Relaxed surfaces of SnPbIn2Bi2 (P-6m2)

Miller indices refer to the conventional cell with roughly a = 5.7 Å, c = 6.3 Å. A slab's termination, or an adsorbate's site, needn't be the most stable one. Unless it was free, the lattice is the bulk crystal's, which may come from another functional.

A (11-20) slab (10 Bi, 10 In, 5 Pb and 5 Sn atoms), relaxed in r2SCAN:
30
Lattice="6.305 0 0 0 9.9377 0 0 0 25.9351" pbc="T T F"
Pb 3.152 0.119 7.094
Bi 0 3.486 7.123
Bi 3.152 6.769 7.165
In 3.152 3.387 7.31
In 0 6.608 7.33
Sn 0 9.673 7.576
In 0 1.683 9.87
Sn 0 4.777 9.95
In 3.152 8.332 9.863
Bi 3.152 1.586 10.077
Pb 3.152 5.095 10.066
Bi 0 8.197 10.371
Sn 0 0.141 12.968
Bi 0 3.279 12.968
In 3.152 3.338 12.968
In 0 6.433 12.968
Bi 3.152 6.592 12.968
Pb 3.152 9.848 12.968
Bi 0 8.197 15.564
Bi 3.152 1.586 15.858
Pb 3.152 5.095 15.869
Sn 0 4.777 15.986
In 0 1.683 16.065
In 3.152 8.332 16.072
Sn 0 9.673 18.359
In 3.152 3.387 18.625
In 0 6.608 18.605
Pb 3.152 0.119 18.841
Bi 0 3.486 18.812
Bi 3.152 6.769 18.77

A (0001) slab (4 Bi, 4 In, 2 Pb and 2 Sn atoms), relaxed in r2SCAN with the first 6 atoms held:
12
Lattice="5.7375 0 0 -2.8688 4.9689 0 0 0 23.9175" pbc="T T F"
Pb 0 0 10.382
In 2.869 1.656 10.382
Bi 0 3.313 10.382
Sn 0 0 13.535
Bi 2.869 1.656 13.535
In 0 3.313 13.535
Sn 0 0 7.314
Bi 2.869 1.656 7.282
In 0 3.313 7.279
Pb 0 0 16.601
In 2.869 1.656 16.643
Bi 0 3.313 16.627

A (10-10) slab (12 Bi, 12 In, 6 Pb and 6 Sn atoms), relaxed in r2SCAN with the first 16 atoms held:
36
Lattice="6.305 0 0 0 11.4751 0 0 0 29.3666" pbc="T T F"
In 0 0 12.199
Bi 3.152 0 12.199
In 0 5.738 12.199
Bi 3.152 5.738 12.199
Bi 0 2.869 13.855
In 3.152 2.869 13.855
Bi 0 8.606 13.855
In 3.152 8.606 13.855
Sn 0 0 15.511
Pb 3.152 0 15.511
Sn 0 5.738 15.511
Pb 3.152 5.738 15.511
In 0 2.869 17.168
Bi 3.152 2.869 17.168
In 0 8.606 17.168
Bi 3.152 8.606 17.168
Bi 3.152 2.999 7.276
In 0 2.962 7.533
In 3.152 0.167 8.798
In 3.152 5.747 8.823
Bi 0 5.889 9.041
Bi 0 11.449 9.087
Pb 3.152 8.614 10.439
Pb 3.152 2.907 10.468
Sn 0 8.622 10.538
Sn 0 2.901 10.61
Bi 0 0.001 18.643
In 3.152 5.714 18.826
Bi 0 5.739 18.938
In 3.152 11.444 18.917
Sn 0 2.806 20.25
Sn 0 8.636 20.265
Pb 3.152 8.59 20.521
Pb 3.152 2.781 20.551
In 0 11.406 21.8
Bi 3.152 11.437 22.039

A (21-30) slab (12 Bi, 12 In, 6 Pb and 6 Sn atoms), relaxed in r2SCAN with the first 16 atoms held:
36
Lattice="6.305 0 0 0 15.1801 0 0 0 25.1023" pbc="T T F"
In 0 13.012 10.36
Bi 3.152 13.012 10.36
Bi 0 9.759 10.986
In 3.152 9.759 10.986
Sn 0 6.506 11.612
Pb 3.152 6.506 11.612
In 0 3.253 12.238
Bi 3.152 3.253 12.238
Bi 0 0 12.864
In 3.152 0 12.864
Sn 0 11.927 13.49
Pb 3.152 11.927 13.49
In 0 8.674 14.116
Bi 3.152 8.674 14.116
Bi 0 5.421 14.742
In 3.152 5.421 14.742
Bi 0 13.983 7.437
In 3.152 14.133 7.416
Pb 3.152 10.963 7.814
Sn 0 10.846 7.974
In 0 7.624 8.549
Bi 3.152 7.684 8.562
In 3.152 4.458 9.059
Bi 0 4.449 9.248
Pb 3.152 1.353 9.435
Sn 0 1.042 9.73
Pb 3.152 2.164 15.447
Sn 0 1.877 15.601
In 0 14.031 15.99
Bi 3.152 13.969 15.969
Bi 0 10.72 16.471
In 3.152 10.869 16.625
Sn 0 7.45 17.117
Pb 3.152 7.668 17.268
In 0 4.211 17.629
Bi 3.152 4.486 17.705
